Relaxed structures: P-3m1 MgCl2(0001) on Fm-3m Na2S(111)

7 cells of MgCl2(0001) on 4 of Na2S(111), with [1-540] along [10-1]; the film is strained by −4.2% and −4.2% in the plane and +4.1% along its normal. The learned potential PET-MAD placed the film on the substrate, for up to three pairs of terminations. DFT then relaxed up to 6 Å on each side of the interface, with the rest of the substrate held and the rest of the film rigid, and the same atoms of each slab alone.

The interface (56 Cl, 28 Mg, 40 Na and 20 S atoms), relaxed in r2SCAN+rVV10:
144
Lattice="9.1583 0 0 -4.5791 7.9313 0 0 0 53.76" pbc="T T F"
Na 2.295 1.322 6.7
Na 6.874 1.322 6.7
Na 0.005 5.288 6.7
Na 4.584 5.288 6.7
S 0.008 2.645 7.553
S 4.587 2.645 7.553
S -2.282 6.611 7.553
S 2.297 6.611 7.553
Na 0.011 0.006 8.53
Na 4.59 0.006 8.53
Na -2.278 3.972 8.53
Na 2.301 3.972 8.53
Na -0.006 2.64 10.382
Na 4.573 2.64 10.382
Na -2.296 6.606 10.382
Na 2.284 6.606 10.382
S 0 0 11.314
S 4.579 0 11.314
S -2.29 3.966 11.314
S 2.29 3.966 11.314
Na 2.29 1.322 12.249
Na 6.869 1.322 12.249
Na 0 5.287 12.249
Na 4.579 5.287 12.249
Na 0 0 14.118
Na 4.579 0 14.118
Na -2.29 3.966 14.118
Na 2.29 3.966 14.118
S 2.29 1.322 15.053
S 6.869 1.322 15.053
S 0 5.287 15.053
S 4.579 5.287 15.053
Na 0 2.644 15.987
Na 4.579 2.644 15.987
Na -2.29 6.609 15.987
Na 2.29 6.609 15.987
Na 2.29 1.322 17.857
Na 6.869 1.322 17.857
Na 0 5.287 17.857
Na 4.579 5.287 17.857
S 0.001 2.643 18.786
S 4.58 2.643 18.788
S -2.289 6.61 18.787
S 2.289 6.609 18.788
Na 4.579 0 19.738
Na -2.288 3.967 19.735
Na 2.29 3.965 19.737
Na 4.579 7.93 19.735
Na 0.003 2.643 21.586
Na 4.581 2.638 21.589
Na -2.284 6.613 21.589
Na 2.285 6.61 21.59
S -2.283 3.968 22.545
S 2.291 3.962 22.549
S 4.578 7.93 22.547
S 4.578 0.001 22.558
Na 2.29 1.321 23.407
Na 6.869 1.322 23.405
Na 0.004 5.287 23.403
Na 4.582 5.286 23.362
Cl 0.187 0.909 26.299
Cl 3.451 2.038 26.273
Cl 6.727 3.15 26.302
Cl 0.834 4.304 26.286
Cl 4.115 5.429 26.289
Cl -1.778 6.558 26.263
Cl 1.514 7.703 26.282
Mg 4.113 0.142 27.681
Mg 7.388 1.278 27.744
Mg 1.49 2.41 27.719
Mg 4.771 3.535 27.72
Mg -1.127 4.675 27.711
Mg 2.146 5.816 27.713
Mg -3.73 6.949 27.707
Cl 2.161 0.52 29.132
Cl 5.409 1.645 29.143
Cl 2.803 3.924 29.132
Cl 6.074 5.057 29.137
Cl 0.183 6.194 29.128
Cl 3.466 7.312 29.145
Cl -0.463 2.796 29.157
Cl 0.209 0.894 32.249
Cl 3.48 2.027 32.249
Cl 6.751 3.16 32.249
Cl 0.863 4.293 32.249
Cl 4.134 5.426 32.249
Cl -1.753 6.559 32.249
Cl 1.517 7.692 32.249
Mg 4.134 0.14 33.674
Mg 7.405 1.273 33.674
Mg 1.517 2.406 33.674
Mg 4.788 3.539 33.674
Mg -1.099 4.672 33.674
Mg 2.172 5.805 33.674
Mg -3.716 6.938 33.674
Cl 2.171 0.517 35.099
Cl 5.442 1.65 35.099
Cl -0.446 2.783 35.099
Cl 2.825 3.916 35.099
Cl 6.096 5.049 35.099
Cl 0.208 6.182 35.099
Cl 3.479 7.315 35.099
Cl 0.209 0.894 38.331
Cl 3.48 2.027 38.331
Cl 6.751 3.16 38.331
Cl 0.863 4.293 38.331
Cl 4.134 5.426 38.331
Cl -1.753 6.559 38.331
Cl 1.517 7.692 38.331
Mg 4.134 0.14 39.756
Mg 7.405 1.273 39.756
Mg 1.517 2.406 39.756
Mg 4.788 3.539 39.756
Mg -1.099 4.672 39.756
Mg 2.172 5.805 39.756
Mg -3.716 6.938 39.756
Cl 2.171 0.517 41.181
Cl 5.442 1.65 41.181
Cl -0.446 2.783 41.181
Cl 2.825 3.916 41.181
Cl 6.096 5.049 41.181
Cl 0.208 6.182 41.181
Cl 3.479 7.315 41.181
Cl 0.218 0.897 44.256
Cl 3.489 2.03 44.256
Cl 6.76 3.163 44.256
Cl 0.872 4.296 44.256
Cl 4.143 5.429 44.256
Cl -1.744 6.562 44.256
Cl 1.526 7.695 44.256
Mg 4.141 0.143 45.68
Mg 7.412 1.276 45.68
Mg 1.525 2.409 45.68
Mg 4.795 3.542 45.68
Mg -1.092 4.675 45.68
Mg 2.179 5.808 45.68
Mg -3.709 6.941 45.68
Cl 2.179 0.519 47.114
Cl 5.45 1.652 47.114
Cl -0.437 2.785 47.114
Cl 2.833 3.918 47.114
Cl 6.104 5.051 47.114
Cl 0.217 6.184 47.114
Cl 3.487 7.317 47.114

The strained slab of P-3m1 MgCl2(0001) alone (56 Cl and 28 Mg atoms), relaxed in r2SCAN+rVV10:
84
Lattice="9.1583 0 0 -4.5791 7.9313 0 0 0 34.56" pbc="T T F"
Cl 0.2 0.897 6.874
Cl 3.471 2.029 6.873
Cl 6.741 3.163 6.873
Cl 0.853 4.296 6.873
Cl 4.125 5.43 6.873
Cl -1.762 6.561 6.873
Cl 1.509 7.696 6.874
Mg 4.124 0.144 8.304
Mg 7.396 1.277 8.305
Mg 1.508 2.41 8.305
Mg 4.779 3.543 8.304
Mg -1.109 4.676 8.304
Mg 2.162 5.809 8.304
Mg -3.725 6.942 8.304
Cl 2.163 0.521 9.726
Cl 5.434 1.654 9.727
Cl -0.453 2.787 9.727
Cl 2.818 3.92 9.727
Cl 6.088 5.053 9.727
Cl 0.201 6.186 9.727
Cl 3.471 7.318 9.727
Cl 0.2 0.898 12.822
Cl 3.47 2.031 12.822
Cl 6.741 3.164 12.822
Cl 0.854 4.297 12.822
Cl 4.125 5.43 12.822
Cl -1.763 6.563 12.822
Cl 1.508 7.696 12.822
Mg 4.125 0.144 14.247
Mg 7.395 1.277 14.247
Mg 1.508 2.41 14.247
Mg 4.779 3.543 14.247
Mg -1.109 4.676 14.247
Mg 2.162 5.809 14.247
Mg -3.725 6.942 14.247
Cl 2.162 0.521 15.672
Cl 5.432 1.654 15.672
Cl -0.455 2.787 15.672
Cl 2.816 3.92 15.672
Cl 6.086 5.053 15.672
Cl 0.199 6.186 15.672
Cl 3.47 7.319 15.672
Cl 0.2 0.898 18.904
Cl 3.47 2.031 18.904
Cl 6.741 3.164 18.904
Cl 0.854 4.297 18.904
Cl 4.125 5.43 18.904
Cl -1.763 6.563 18.904
Cl 1.508 7.696 18.904
Mg 4.125 0.144 20.329
Mg 7.395 1.277 20.329
Mg 1.508 2.41 20.329
Mg 4.779 3.543 20.329
Mg -1.109 4.676 20.329
Mg 2.162 5.809 20.329
Mg -3.725 6.942 20.329
Cl 2.162 0.521 21.754
Cl 5.432 1.654 21.754
Cl -0.455 2.787 21.754
Cl 2.816 3.92 21.754
Cl 6.086 5.053 21.754
Cl 0.199 6.186 21.754
Cl 3.47 7.319 21.754
Cl 0.209 0.901 24.829
Cl 3.479 2.034 24.829
Cl 6.75 3.167 24.829
Cl 0.863 4.3 24.829
Cl 4.134 5.433 24.829
Cl -1.754 6.566 24.829
Cl 1.517 7.699 24.829
Mg 4.132 0.147 26.253
Mg 7.403 1.28 26.253
Mg 1.515 2.413 26.253
Mg 4.786 3.546 26.253
Mg -1.101 4.679 26.253
Mg 2.169 5.812 26.253
Mg -3.718 6.945 26.253
Cl 2.17 0.522 27.687
Cl 5.441 1.655 27.687
Cl -0.447 2.788 27.687
Cl 2.824 3.922 27.687
Cl 6.095 5.055 27.687
Cl 0.207 6.188 27.687
Cl 3.478 7.321 27.687
